Relaxed structures: I4/mmm In(001) on Pnma Co2Si(100)

9 cells of In(001) on 4 of Co2Si(100), with [010] along [021]; the film is strained by +4.3% and −0.5% in the plane and −3.7% along its normal. The learned potential PET-MAD placed the film on the substrate, for up to three pairs of terminations. DFT then relaxed up to 6 Å on each side of the interface, with the rest of the substrate held and the rest of the film rigid, and the same atoms of each slab alone.

The interface (Co80In45Si40), relaxed in r2SCAN+rVV10:
165
Lattice="7.3186 6.9824 0 -7.3186 6.9824 0 0 0 35.84" pbc="T T F"
Co -6.405 7.46 7.029
Co -2.746 7.46 7.029
Co 0.914 7.46 7.029
Co 4.573 7.46 7.029
Si -2.743 2.716 7.156
Si 0.916 2.716 7.156
Si -2.743 9.698 7.156
Si 0.916 9.698 7.156
Si -4.576 6.288 7.616
Si -0.916 6.288 7.616
Si 2.743 6.288 7.616
Si 6.402 6.288 7.616
Co -0.913 3.939 7.765
Co 2.746 3.938 7.765
Co -0.913 10.921 7.765
Co 2.746 10.921 7.765
Co -0.915 1.61 8.266
Co -4.575 8.593 8.266
Co -0.916 8.593 8.266
Co 2.744 8.593 8.266
Co -2.745 5.402 8.612
Co 0.914 5.402 8.612
Co 4.573 5.402 8.612
Co 0.914 12.384 8.612
Co -2.745 3.042 9.379
Co 0.914 3.042 9.379
Si -6.403 7.686 9.371
Si -2.744 7.686 9.371
Si 0.915 7.686 9.371
Si 4.574 7.686 9.371
Co -2.745 10.024 9.379
Co 0.914 10.024 9.379
Si -0.914 4.23 9.978
Si 2.745 4.23 9.978
Co -4.575 6.541 10.016
Co -0.916 6.541 10.016
Co 2.743 6.541 10.016
Co 6.402 6.541 10.016
Si -0.914 11.212 9.978
Si 2.745 11.212 9.978
Co -0.915 1.945 10.687
Co -4.574 8.927 10.687
Co -0.915 8.927 10.687
Co 2.745 8.927 10.687
Co -2.745 5.035 11.048
Co 0.915 5.035 11.048
Co 4.574 5.035 11.048
Co 0.915 12.017 11.048
Co -6.404 7.429 11.667
Co -2.745 7.429 11.667
Co 0.914 7.428 11.667
Co 4.573 7.429 11.667
Si -2.744 2.755 11.817
Si 0.916 2.755 11.817
Si -2.744 9.737 11.817
Si 0.916 9.737 11.817
Si -4.574 6.244 12.298
Si -0.915 6.244 12.298
Si 2.744 6.244 12.298
Si 6.404 6.244 12.298
Co -0.915 3.944 12.425
Co 2.744 3.944 12.425
Co -0.915 10.926 12.425
Co 2.744 10.926 12.425
Co -0.915 1.499 13.061
Co -4.586 8.489 13.067
Co -0.914 8.495 13.056
Co 2.756 8.491 13.069
Co -2.754 5.454 13.445
Co 0.925 5.455 13.445
Co 4.581 5.465 13.465
Co 0.908 12.447 13.465
Co -2.745 3.035 14.073
Co 0.918 3.036 14.074
Co -2.747 10.021 14.077
Co 0.916 10.022 14.077
Si -2.758 7.723 14.206
Si 0.929 7.726 14.21
Si -6.412 7.731 14.265
Si 4.583 7.733 14.266
Si -0.913 4.226 14.665
Si 2.753 4.221 14.701
Si -0.917 11.207 14.714
Si 2.737 11.202 14.697
Co -4.587 6.524 14.841
Co -0.913 6.531 14.776
Co 2.757 6.529 14.837
Co 6.404 6.531 14.867
Co -0.914 1.97 15.442
Co -0.911 8.953 15.438
Co -4.597 8.944 15.474
Co 2.765 8.948 15.479
Co -2.756 5.046 15.807
Co 0.933 5.047 15.809
Co 4.589 5.04 15.854
Co 0.895 12.014 15.852
Co -2.755 7.413 16.439
Co 0.924 7.423 16.445
Co -6.397 7.411 16.539
Co 4.571 7.421 16.538
Si -2.744 9.696 16.606
Si 0.91 9.703 16.642
Si -2.767 2.72 16.801
Si 0.944 2.721 16.79
Co -0.912 3.969 16.968
Si -0.911 6.266 17.043
Co 2.76 3.961 17.094
Co 2.74 10.947 17.078
Si 6.405 6.225 17.191
Si -4.546 6.254 17.166
Si 2.715 6.257 17.155
Co -0.926 10.897 17.175
Co -0.907 1.643 17.764
Co -0.928 8.471 17.775
Co -4.508 8.542 17.887
Co 2.683 8.548 17.895
Co -2.654 5.371 18.19
Co 0.832 5.361 18.192
Co 0.949 12.244 18.25
Co 4.539 5.327 18.256
In -2.533 9.76 19.347
In -6.524 7.68 19.363
In 4.718 7.741 19.387
In 0.676 9.674 19.401
In -0.946 3.629 19.549
In 2.08 3.678 19.644
In 3.322 10.743 19.639
In -0.873 6.79 19.872
In -3.79 6.847 20.016
In 2.059 6.755 20.02
In -0.911 12.189 20.152
In -4.965 8.791 21.913
In 3.097 8.822 21.899
In 3.907 4.934 21.964
In 6.408 7.779 21.99
In -0.958 9.222 22.039
In 1.574 11.955 21.97
In -0.945 4.901 22.267
In -0.946 2.571 24.369
In -3.386 4.898 24.369
In 1.493 4.898 24.369
In -5.825 7.226 24.369
In -0.946 7.226 24.369
In 3.933 7.226 24.369
In -3.386 9.553 24.369
In 1.493 9.553 24.369
In -0.946 11.88 24.369
In 1.493 2.565 26.645
In -0.946 4.892 26.645
In 3.933 4.892 26.645
In -3.386 7.22 26.645
In 1.493 7.22 26.645
In 6.372 7.22 26.645
In -0.946 9.547 26.645
In 3.933 9.547 26.645
In 1.493 11.875 26.645
In -0.947 2.568 28.948
In -3.387 4.896 28.948
In 1.492 4.896 28.948
In -5.826 7.223 28.948
In -0.947 7.223 28.948
In 3.932 7.223 28.948
In -3.387 9.551 28.948
In 1.492 9.551 28.948
In -0.947 11.878 28.948

The strained slab of I4/mmm In(001) alone (In45), relaxed in r2SCAN+rVV10:
45
Lattice="7.3186 6.9824 0 -7.3186 6.9824 0 0 0 22.4" pbc="T T F"
In -0.93 2.537 6.386
In -3.37 4.864 6.386
In 1.509 4.864 6.386
In -5.81 7.192 6.386
In -0.93 7.192 6.386
In 3.948 7.191 6.386
In -3.37 9.519 6.386
In 1.509 9.519 6.386
In -0.93 11.846 6.386
In 1.51 2.536 8.822
In -0.929 4.864 8.822
In 3.95 4.864 8.822
In -3.369 7.191 8.822
In 1.51 7.191 8.822
In 6.389 7.191 8.822
In -0.929 9.519 8.822
In 3.95 9.519 8.822
In 1.51 11.846 8.822
In -0.928 2.536 11.199
In -3.367 4.863 11.199
In 1.512 4.863 11.199
In -5.807 7.191 11.199
In -0.928 7.191 11.199
In 3.951 7.191 11.199
In -3.367 9.518 11.199
In 1.512 9.518 11.199
In -0.928 11.846 11.199
In 1.512 2.53 13.476
In -0.928 4.857 13.476
In 3.951 4.857 13.476
In -3.367 7.185 13.476
In 1.512 7.185 13.476
In 6.391 7.185 13.476
In -0.928 9.512 13.476
In 3.951 9.512 13.476
In 1.512 11.84 13.476
In -0.929 2.534 15.778
In -3.368 4.861 15.778
In 1.511 4.861 15.778
In -5.808 7.189 15.778
In -0.929 7.189 15.778
In 3.95 7.189 15.778
In -3.368 9.516 15.778
In 1.511 9.516 15.778
In -0.929 11.843 15.778

The interface (Co80In45Si40), relaxed in r2SCAN+rVV10:
165
Lattice="7.3186 6.9824 0 -7.3186 6.9824 0 0 0 35.84" pbc="T T F"
Co -2.742 5.004 6.899
Co 0.917 5.004 6.899
Co 4.577 5.004 6.899
Co 0.917 11.986 6.899
Si -2.744 2.738 7.477
Si 0.915 2.738 7.477
Co -6.402 7.441 7.471
Co -2.743 7.441 7.471
Co 0.916 7.441 7.471
Co 4.575 7.441 7.471
Si -2.744 9.72 7.477
Si 0.916 9.72 7.477
Si -4.572 6.22 7.812
Si -0.913 6.22 7.812
Si 2.746 6.22 7.812
Si 6.405 6.22 7.812
Co -0.914 3.953 8.164
Co 2.745 3.953 8.164
Co -0.914 10.935 8.164
Co 2.745 10.935 8.164
Co -0.914 1.607 8.646
Co -4.573 8.589 8.646
Co -0.914 8.589 8.646
Co 2.745 8.589 8.646
Co -2.744 5.461 9.111
Co 0.916 5.461 9.111
Co 4.575 5.461 9.111
Co 0.915 12.443 9.111
Co -2.745 3.063 9.765
Co 0.914 3.063 9.765
Si -6.402 7.739 9.823
Si -2.743 7.739 9.823
Si 0.916 7.739 9.823
Si 4.575 7.739 9.823
Co -2.745 10.045 9.765
Co 0.914 10.045 9.765
Si -0.914 4.227 10.402
Si 2.745 4.227 10.402
Co -4.574 6.537 10.431
Co -0.915 6.537 10.431
Co 2.744 6.537 10.431
Co 6.404 6.537 10.431
Si -0.914 11.209 10.402
Si 2.745 11.209 10.402
Co -0.915 1.944 11.09
Co -4.575 8.927 11.09
Co -0.915 8.927 11.09
Co 2.744 8.927 11.09
Co -2.744 5.034 11.484
Co 0.915 5.034 11.484
Co 4.574 5.034 11.484
Co 0.915 12.017 11.484
Co -6.404 7.435 12.097
Co -2.744 7.435 12.097
Co 0.915 7.435 12.097
Co 4.574 7.435 12.097
Si -2.744 2.753 12.224
Si 0.915 2.753 12.224
Si -2.744 9.735 12.224
Si 0.915 9.735 12.224
Si -4.574 6.244 12.716
Si -0.915 6.244 12.716
Si 2.744 6.244 12.716
Si 6.404 6.244 12.716
Co -0.915 3.948 12.867
Co 2.748 3.949 12.862
Co -0.918 10.931 12.862
Co 2.745 10.93 12.867
Co -0.914 1.534 13.475
Co -4.577 8.51 13.458
Co -0.912 8.51 13.458
Co 2.744 8.516 13.475
Co -2.744 5.432 13.882
Co 0.915 5.445 13.876
Co 4.574 5.456 13.876
Co 0.914 12.428 13.876
Co -2.744 3.032 14.511
Co 0.912 3.044 14.497
Co -2.744 10.026 14.496
Co 0.918 10.026 14.498
Si -6.397 7.729 14.59
Si -2.744 7.718 14.56
Si 0.909 7.729 14.59
Si 4.574 7.728 14.596
Si 2.735 4.23 15.15
Si -0.905 11.212 15.15
Si -0.917 4.202 15.175
Co -4.572 6.514 15.197
Co -0.916 6.514 15.197
Co 2.733 6.545 15.205
Co 6.416 6.546 15.205
Si 2.748 11.184 15.174
Co -4.593 8.936 15.84
Co -0.896 8.936 15.841
Co -0.905 1.983 15.9
Co 2.736 8.966 15.9
Co -2.744 4.988 16.321
Co 0.895 5.034 16.294
Co 4.574 5.075 16.257
Co 0.936 12.016 16.294
Co -6.369 7.417 16.814
Co -2.744 7.363 16.755
Co 0.881 7.416 16.815
Co 4.574 7.404 16.803
Si -2.744 9.688 16.93
Si -2.744 2.666 17.242
Si 0.943 2.67 17.213
Si 0.888 9.651 17.212
Si -4.585 6.175 17.447
Si -0.902 6.175 17.447
Si 2.733 6.173 17.453
Si 6.416 6.173 17.452
Co 2.768 3.909 17.559
Co -0.937 10.89 17.557
Co -0.881 3.891 17.75
Co 2.711 10.874 17.753
Co -0.896 1.365 18.214
Co 2.728 8.348 18.216
Co -4.389 8.424 18.199
Co -1.099 8.423 18.201
In -2.742 4.927 19.231
In -2.739 10.679 19.457
In 1.422 4.464 19.62
In 0.431 11.453 19.602
In 4.577 7.262 19.675
In -6.218 7.463 19.661
In 0.734 7.461 19.659
In -2.748 7.768 20.202
In -0.837 2.812 20.322
In 2.677 9.791 20.329
In -4.557 5.651 21.833
In -0.909 5.668 21.827
In 2.383 2.576 22.006
In 4.574 5.191 21.958
In -0.541 9.571 21.987
In 2.174 7.136 22.267
In 7 7.119 22.268
In 4.592 9.553 22.488
In -0.269 2.487 24.478
In -2.708 4.814 24.478
In 2.171 4.814 24.478
In -5.148 7.141 24.478
In -0.269 7.141 24.478
In 4.61 7.141 24.478
In -2.708 9.469 24.478
In 2.17 9.469 24.478
In -0.269 11.796 24.478
In 2.17 2.481 26.755
In -0.269 4.808 26.755
In 4.61 4.808 26.755
In -2.709 7.136 26.755
In 2.17 7.136 26.755
In 7.049 7.136 26.755
In -0.269 9.463 26.755
In 4.61 9.463 26.755
In 2.17 11.79 26.755
In -0.27 2.484 29.057
In -2.709 4.812 29.057
In 2.17 4.812 29.057
In -5.149 7.139 29.057
In -0.27 7.139 29.057
In 4.609 7.139 29.057
In -2.709 9.467 29.057
In 2.17 9.467 29.057
In -0.27 11.794 29.057

The interface (Co80In45Si40), relaxed in r2SCAN+rVV10:
165
Lattice="7.3186 6.9824 0 -7.3186 6.9824 0 0 0 35.84" pbc="T T F"
Co -0.908 1.783 6.922
Co -4.568 8.766 6.922
Co -0.908 8.765 6.922
Co 2.751 8.766 6.922
Co -2.738 5.115 7.243
Co 0.921 5.115 7.243
Co 4.58 5.115 7.243
Co 0.921 12.098 7.243
Si -2.74 2.857 7.776
Si 0.919 2.857 7.776
Si -2.74 9.839 7.776
Si 0.919 9.839 7.776
Co -6.402 7.501 7.995
Co -2.743 7.501 7.995
Co 0.916 7.501 7.995
Co 4.576 7.501 7.995
Si -4.572 6.232 8.115
Si -0.913 6.232 8.115
Si 2.746 6.232 8.115
Si 6.406 6.232 8.115
Co -0.912 3.977 8.534
Co 2.748 3.977 8.534
Co -0.912 10.959 8.534
Co 2.748 10.959 8.534
Co -0.913 1.551 9.202
Co -4.573 8.533 9.202
Co -0.913 8.533 9.202
Co 2.746 8.533 9.202
Co -2.747 5.492 9.526
Co 0.912 5.492 9.526
Co 4.571 5.492 9.526
Co 0.912 12.474 9.526
Co -2.745 3.064 10.138
Co 0.914 3.064 10.138
Co -2.745 10.046 10.138
Co 0.914 10.046 10.138
Si -6.403 7.742 10.34
Si -2.744 7.742 10.34
Si 0.916 7.742 10.34
Si 4.575 7.742 10.34
Si -0.915 4.223 10.799
Si 2.745 4.223 10.799
Si -0.915 11.206 10.799
Si 2.745 11.206 10.799
Co -4.575 6.527 10.904
Co -0.916 6.527 10.904
Co 2.743 6.527 10.904
Co 6.402 6.527 10.904
Co -0.916 1.975 11.562
Co -4.575 8.957 11.562
Co -0.916 8.957 11.562
Co 2.744 8.957 11.562
Co -2.746 5.023 11.918
Co 0.913 5.023 11.918
Co 4.572 5.023 11.918
Co 0.913 12.005 11.918
Co -6.404 7.435 12.56
Co -2.744 7.435 12.56
Co 0.915 7.435 12.56
Co 4.574 7.435 12.56
Si -2.744 2.753 12.687
Si 0.915 2.753 12.687
Si -2.744 9.735 12.687
Si 0.915 9.735 12.687
Si -4.576 6.249 13.165
Si -0.915 6.242 13.161
Si 2.744 6.242 13.162
Si 6.405 6.249 13.164
Co -0.916 3.947 13.32
Co 2.744 3.946 13.32
Co -0.915 10.934 13.315
Co 2.744 10.934 13.314
Co -0.915 8.501 13.937
Co 2.745 8.501 13.937
Co -0.903 1.516 13.952
Co -4.586 8.498 13.952
Co -2.749 5.471 14.319
Co 0.915 5.462 14.319
Co 4.578 5.471 14.319
Co 0.915 12.467 14.323
Co -2.744 10.034 14.95
Co 0.915 10.036 14.945
Co 0.915 3.042 14.973
Co -2.745 3.051 14.95
Si -2.746 7.737 15.107
Si 0.915 7.732 15.098
Si 4.576 7.737 15.108
Si -6.404 7.737 15.183
Si -0.915 4.216 15.599
Si 2.745 4.217 15.598
Si -0.912 11.215 15.588
Si 2.741 11.216 15.588
Co -4.572 6.543 15.687
Co -0.915 6.529 15.661
Co 2.745 6.529 15.662
Co 6.401 6.542 15.687
Co -0.911 8.931 16.337
Co 2.741 8.931 16.337
Co -0.911 1.951 16.373
Co -4.578 8.934 16.373
Co 0.915 5.041 16.735
Co -2.744 5.063 16.73
Co 4.574 5.063 16.731
Co 0.915 12.046 16.726
Si -2.759 2.814 17.305
Si -2.73 9.796 17.304
Si 0.915 9.77 17.307
Si 0.915 2.767 17.408
Co -2.73 7.396 17.39
Co 0.915 7.395 17.379
Co 4.56 7.396 17.391
Co -6.403 7.391 17.54
Si -4.571 6.09 17.883
Si -0.905 6.072 17.854
Si 2.736 6.072 17.855
Si -0.917 13.072 17.884
Co -0.922 3.872 18.098
Co 2.752 3.873 18.098
Co -0.909 10.844 18.065
Co 2.74 10.845 18.066
In -1.214 1.57 19.243
In -0.936 8.404 19.196
In 2.769 8.407 19.197
In -4.275 8.552 19.241
In -2.827 4.519 19.808
In 4.658 4.514 19.808
In 0.916 4.419 19.854
In 0.916 11.004 19.869
In -6.403 7.093 20.457
In 0.929 7.395 21.521
In 5.368 7.035 21.836
In -3.541 7.053 21.839
In -1.449 9.515 22.083
In 3.309 9.52 22.09
In -1.135 5.028 22.155
In 2.969 5.006 22.162
In 0.901 2.48 22.318
In 0.914 11.947 22.52
In -1.53 2.583 24.461
In -3.969 4.91 24.461
In 0.91 4.91 24.461
In -6.409 7.238 24.461
In -1.53 7.238 24.461
In 3.349 7.237 24.461
In -3.969 9.565 24.461
In 0.91 9.565 24.461
In -1.529 11.892 24.461
In 0.91 2.577 26.738
In -1.53 4.904 26.738
In 3.349 4.904 26.738
In -3.969 7.232 26.738
In 0.91 7.231 26.738
In 5.789 7.231 26.738
In -1.53 9.559 26.738
In 3.349 9.559 26.738
In 0.91 11.887 26.738
In -1.53 2.58 29.04
In -3.97 4.908 29.04
In 0.909 4.908 29.04
In -6.409 7.235 29.04
In -1.53 7.235 29.04
In 3.349 7.235 29.04
In -3.97 9.563 29.04
In 0.909 9.563 29.04
In -1.53 11.89 29.04
